Relaxed surfaces of CsBrK8 (R3m)

Miller indices refer to the conventional cell with roughly a = 4.7 Å, c = 103.6 Å. A slab's termination, or an adsorbate's site, needn't be the most stable one. Unless it was free, the lattice is the bulk crystal's, which may come from another functional.

A (0001) slab (1 Br, 1 Cs and 8 K atoms), relaxed in r2SCAN+rVV10 with the first 6 atoms held:
10
Lattice="4.7516 0 0 -2.3758 4.115 0 0 0 47.8305" pbc="T T F"
K 2.376 1.372 12.394
K 0 0 16.37
K 0 2.743 20.28
K 2.376 1.372 24.155
K 0 0 28.014
K 0 2.743 31.873
Cs 0 0 8.158
Br 0 2.743 10.497
K 2.376 1.372 35.694
K 0 0 39.495

A (0001) slab (1 Br, 1 Cs and 8 K atoms), relaxed in r2SCAN+rVV10 with the first 6 atoms held:
10
Lattice="4.7516 0 0 -2.3758 4.115 0 0 0 48.1985" pbc="T T F"
K 2.376 1.372 15.975
K 0 0 19.834
K 0 2.743 23.693
K 2.376 1.372 27.565
K 0 0 31.46
Cs 0 2.743 35.805
K 0 0 8.367
K 0 2.743 12.162
Br 2.376 1.372 38.161
K 0 0 40.024

A (1 0 -1 10) slab (3 Br, 3 Cs and 24 K atoms), relaxed in r2SCAN+rVV10 with the first 10 atoms held:
30
Lattice="4.7516 0 0 0 38.3331 0 0 0 25.1226" pbc="T T F"
Cs 2.376 1.511 12.033
K 0 35.296 12.306
K 2.376 31.168 12.419
Br 0 4.165 12.484
K 0 27.061 12.524
K 2.376 22.967 12.624
K 0 18.873 12.724
K 2.376 14.763 12.83
K 0 10.622 12.948
K 2.376 6.418 13.09
Cs 0 0.173 7.78
K 2.376 33.948 8.537
K 0 29.815 8.638
Br 2.376 2.694 8.662
K 2.376 25.666 8.737
K 0 21.56 8.832
K 2.376 17.424 8.961
K 0 13.313 9.05
K 2.376 9.16 9.182
K 0 4.866 9.275
Cs 0 3.18 16.059
K 2.376 36.816 16.071
K 0 32.657 16.193
Br 2.376 5.78 16.31
K 2.376 28.541 16.288
K 0 24.417 16.414
K 2.376 20.329 16.513
K 0 16.213 16.592
K 0 7.985 16.721
K 2.376 12.13 16.74

A (10-17) slab (3 Br, 3 Cs and 24 K atoms), relaxed in r2SCAN+rVV10 with the first 12 atoms held:
30
Lattice="4.7516 0 0 -2.3758 37.0603 0 0 0 28.1043" pbc="T T F"
K 2.376 33.614 11.965
Cs 2.376 1.106 12.165
Br 0 3.699 12.889
K 2.376 5.877 13.725
K 0 10.073 14.02
K 2.376 14.204 14.332
K 0 18.302 14.652
K 2.376 22.385 14.977
K 0 26.468 15.302
K 2.376 30.563 15.624
K 0 34.681 15.94
Cs 0 2.172 16.139
Cs 0 0.012 8.006
Br 2.376 2.528 8.901
K 0 4.65 9.732
K 2.376 8.956 10.104
K 0 13.12 10.421
K 2.376 17.216 10.75
K 0 21.339 11.069
K 2.376 25.421 11.388
K 0 29.529 11.691
Br 2.375 4.744 16.771
K -0.001 6.854 17.491
K 2.375 11.065 17.924
K 0 15.183 18.215
K 2.376 19.31 18.56
K 0 23.397 18.894
K 2.376 27.492 19.203
K 0 31.582 19.534
K 2.376 35.63 19.776

A (10-14) slab (3 Br, 3 Cs and 24 K atoms), relaxed in r2SCAN+rVV10 with the first 12 atoms held:
30
Lattice="4.7516 0 0 0 36.213 0 0 0 28.3608" pbc="T T F"
K 2.376 30.504 12.036
K 2.376 10.951 12.258
Cs 0 35.006 12.733
K 0 14.99 13.026
Br 2.376 1.292 13.738
K 2.376 19.012 13.797
K 0 23.034 14.569
K 0 3.364 14.808
K 2.376 27.07 15.338
K 2.376 7.503 15.562
K 0 31.128 16.103
K 0 11.575 16.325
K 0 10.184 8.37
Cs 2.376 34.381 8.479
K 2.376 14.276 8.992
Br 0 0.566 9.642
K 0 18.354 9.794
K 2.376 22.399 10.558
K 2.376 2.582 10.7
K 0 26.457 11.321
K 0 6.83 11.488
K 2.376 15.577 17.06
Cs 2.376 35.824 17.103
Br 0 2.137 17.833
K 0 19.623 17.784
K 2.376 23.653 18.559
K 2.376 4.184 18.722
K 0 27.682 19.347
K 0 8.302 19.511
K 2.376 31.686 20.029

A (10-11) slab (3 Br, 3 Cs and 24 K atoms), relaxed in r2SCAN+rVV10 with the first 12 atoms held:
30
Lattice="4.7516 0 0 -2.3758 35.8212 0 0 0 28.2708" pbc="T T F"
K 2.376 31.626 11.857
K 2.376 20.008 12.302
K 2.376 8.373 12.748
Cs 2.376 0.198 13.061
K 0 23.917 13.525
K 0 12.332 13.969
Br 0 2.567 14.343
K 2.376 27.839 14.747
K 2.376 16.257 15.191
K 2.376 4.504 15.641
K 0 31.783 15.969
K 0 20.166 16.414
K 0 19.717 8.349
Cs 0 0.026 8.735
K 0 8.18 8.812
K 2.376 23.7 9.448
K 2.376 12.129 9.868
Br 2.376 2.234 10.179
K 0 27.675 10.677
K 0 16.05 11.098
K 0 4.173 11.397
K 0 8.685 16.82
Cs 0 0.544 17.53
K 2.376 24.07 17.597
K 2.376 12.606 18.082
Br 2.376 2.995 18.552
K 0 28.016 18.791
K 0 16.581 19.203
K 0 5.037 19.387
K 2.376 31.925 19.928

A (01-12) slab (3 Br, 3 Cs and 24 K atoms), relaxed in r2SCAN+rVV10 with the first 10 atoms held:
30
Lattice="4.7516 0 0 0 35.8999 0 0 0 29.4669" pbc="T T F"
K 0 15.121 13.071
Cs 2.376 34.997 13.219
K 2.376 7.254 13.844
K 0 26.677 13.957
K 2.376 18.864 14.733
Br 0 1.303 14.763
K 0 11.047 15.51
K 2.376 30.456 15.622
K 2.376 3.079 16.275
K 0 22.606 16.396
K 0 23.102 8.397
Cs 0 35.391 8.879
K 0 7.545 9.924
K 2.376 26.932 9.903
Br 2.376 1.475 10.604
K 0 19.096 10.658
K 2.376 11.35 11.43
K 0 30.832 11.352
K 0 3.258 12.036
K 2.376 22.899 12.365
K 2.376 14.849 17.118
Cs 0 34.832 17.703
K 0 7.091 17.93
K 2.376 26.349 18.033
K 0 18.664 18.813
Br 2.376 1.255 18.994
K 2.376 10.876 19.603
K 0 30.145 19.565
K 0 3.188 20.055
K 0 14.701 21.108

A (01-15) slab (3 Br, 3 Cs and 24 K atoms), relaxed in r2SCAN+rVV10 with the first 15 atoms held:
30
Lattice="4.7516 0 0 2.3758 36.446 0 0 0 30.3644" pbc="T T F"
K 2.376 19.945 12.232
K 4.752 27.831 12.346
Br 2.376 34.632 12.252
K 4.752 36.227 13.955
K 4.752 7.784 14.091
K 2.376 15.639 14.2
K 4.752 23.49 14.307
Cs 2.376 31.84 14.511
K 4.752 3.428 16.05
K 2.376 11.332 16.168
K 4.752 19.17 16.273
Br 4.752 33.858 16.294
K 2.376 27.057 16.388
K 2.376 35.452 17.996
K 2.376 7.01 18.133
K 4.752 20.59 8.334
K 4.752 16.355 10.183
K 2.376 24.232 10.295
Cs 4.752 32.867 10.327
K 4.752 12.099 12.138
K 2.376 4.232 12.175
K 4.752 14.918 18.208
K 2.376 22.696 18.318
Cs 4.754 31.16 18.936
K 2.376 2.801 20.114
K 4.752 10.586 20.16
K 4.751 26.285 20.269
Br 2.376 33.306 20.475
K 4.752 35.083 21.765
K 4.752 6.388 22.073

A (01-18) slab (3 Br, 3 Cs and 24 K atoms), relaxed in r2SCAN+rVV10 with the first 17 atoms held:
30
Lattice="4.7516 0 0 0 37.4391 0 0 0 31.6535" pbc="T T F"
K 0 2.753 12.661
K 0 22.872 13.089
K 2.376 10.55 13.616
Br 2.376 29.643 13.731
K 0 35.65 14.138
K 0 18.344 14.571
K 2.376 6.056 15.108
K 0 31.044 15.595
Cs 2.376 26.623 15.674
K 0 13.837 16.059
K 2.376 1.547 16.595
K 2.376 21.666 17.024
K 0 9.344 17.55
Br 0 28.437 17.665
K 2.376 34.444 18.072
K 2.376 17.137 18.505
K 0 4.85 19.042
K 0 16.087 8.399
K 0 11.694 9.731
K 2.376 19.503 10.679
K 0 7.229 11.184
Cs 0 28.113 11.613
K 2.376 15.015 12.209
K 2.376 29.95 19.398
Cs 0 25.501 19.983
K 0 0.425 20.498
K 0 20.512 20.808
Br 2.376 27.546 21.665
K 0 33.486 21.982
K 0 29.181 23.123

A (0 1 -1 11) slab (3 Br, 3 Cs and 24 K atoms), relaxed in r2SCAN+rVV10 with the first 12 atoms held:
30
Lattice="4.7516 0 0 2.3758 38.845 0 0 0 30.0611" pbc="T T F"
K 4.752 13.336 13.006
K 4.752 35.232 13.304
Cs 2.376 26.096 13.918
K 4.752 8.715 14.035
K 4.752 30.502 14.287
K 2.376 21.027 14.759
K 4.752 4.093 15.064
K 2.376 16.372 15.774
Br 4.752 27.698 16.083
K 2.376 38.302 16.086
K 2.376 11.738 16.798
K 2.376 33.633 17.096
K 2.376 19.47 8.394
K 2.376 14.937 9.308
Cs 4.75 28.051 10.033
K 2.376 10.276 10.253
K 4.752 22.808 10.789
K 2.376 5.654 11.283
K 4.752 18.007 12.062
K 2.376 1.019 12.316
Br 2.375 29.276 12.347
K 2.376 7.137 17.816
K 2.376 29.025 17.961
Cs 4.753 24.553 18.108
K 4.751 19.456 18.403
K 2.376 2.533 18.837
K 4.752 36.807 19.848
Br 2.377 26.414 19.976
K 4.751 32.292 20.885
K 4.753 27.89 21.586
